Relaxed surfaces of NbTlClBr2I3 (P1)

Miller indices refer to the conventional cell with roughly a = 7.3 Å, b = 7.3 Å, c = 7.4 Å, alpha = 61.3°, beta = 63.4°, gamma = 62.2°. A slab's termination, or an adsorbate's site, needn't be the most stable one. Unless it was free, the lattice is the bulk crystal's, which may come from another functional.

A (111) slab (6 Br, 3 Cl, 9 I, 3 Nb and 3 Tl atoms), relaxed in r2SCAN+rVV10 with the first 8 atoms held:
24
Lattice="7.4693 0 0 3.5019 6.6911 0 0 0 29.6464" pbc="T T F"
I 4.975 4.515 13.271
I 8.836 5.974 13.263
I 8.362 1.724 13.399
Tl 3.861 1.825 14.816
Nb 3.574 6.239 14.93
Cl 6.458 1.1 16.349
Br 2.634 4.36 16.323
Br 5.641 6.321 16.383
I 4.844 0.013 7.347
I 1.429 2.007 7.378
I 4.82 3.956 7.434
Nb 3.692 1.942 8.973
Tl 7.468 4.238 9.42
Br 2.525 0.202 10.392
Cl 2.85 3.626 10.41
Br 5.744 1.77 10.456
I 1.46 2.223 19.143
I 5.26 3.406 19.094
I 8.072 6.054 19.266
Tl 3.718 6.084 20.286
Nb 7.406 3.821 20.824
Br 6.683 1.83 22.172
Br 9.449 4.178 22.248
Cl 6.105 5.253 22.168

A (121) slab (6 Br, 3 Cl, 9 I, 3 Nb and 3 Tl atoms), relaxed in r2SCAN+rVV10 with the first 8 atoms held:
24
Lattice="7.7789 0 0 0.0345 10.3414 0 0 0 26.5191" pbc="T T F"
Br 5.337 4.149 11.832
I 2.623 9.192 11.779
I 7.306 7.245 13.113
Nb 0.426 9.865 13.33
Br 1.375 1.848 13.493
Tl 4.368 8.151 14.375
Cl 6.282 0.215 14.578
I 2.941 5.203 14.687
I 2.796 5.458 7.421
I 6.411 4.051 8.147
I 3.247 2.221 9.518
Nb 4.199 4.887 9.652
Br 5.225 7.132 9.844
Tl 0.369 3.209 10.737
Cl 2.33 5.54 10.979
I 6.753 0.178 11.072
I 6.574 4.225 15.378
Br 1.546 9.216 15.549
I 3.728 1.833 16.599
Tl 0.361 1.866 16.927
Nb 4.301 4.554 17.016
Br 4.879 6.969 17.392
Cl 2.315 4.689 18.228
Br 5.727 3.876 18.963

A (110) slab (6 Br, 3 Cl, 9 I, 3 Nb and 3 Tl atoms), relaxed in r2SCAN+rVV10 with the first 10 atoms held:
24
Lattice="7.5521 0 0 0.3288 7.4007 0 0 0 30.1085" pbc="T T F"
Cl 6.718 6.85 12.215
I 4.379 2.644 12.642
Tl 7.279 4.028 13.375
I 1.193 1.332 14.563
Br 2.47 4.963 14.732
Nb 3.502 2.718 15.27
I 4.76 0.28 15.711
Br 5.603 3.847 16.088
Cl 2.629 2.823 17.467
I 0.62 6.018 17.893
I 1.134 6.811 7.438
Tl 3.461 1.079 8.476
I 5.289 5.622 9.132
Br 6.416 1.717 9.555
Nb 7.665 6.823 10.091
I 1.301 4.383 10.418
Br 1.871 0.502 11.013
Tl 3.509 7.341 18.722
I 4.975 4.622 19.754
Br 5.924 0.787 20.109
Nb 7.306 5.927 20.648
I 1.011 3.55 20.842
Br 1.854 7.133 21.391
Cl 6.445 5.933 22.77
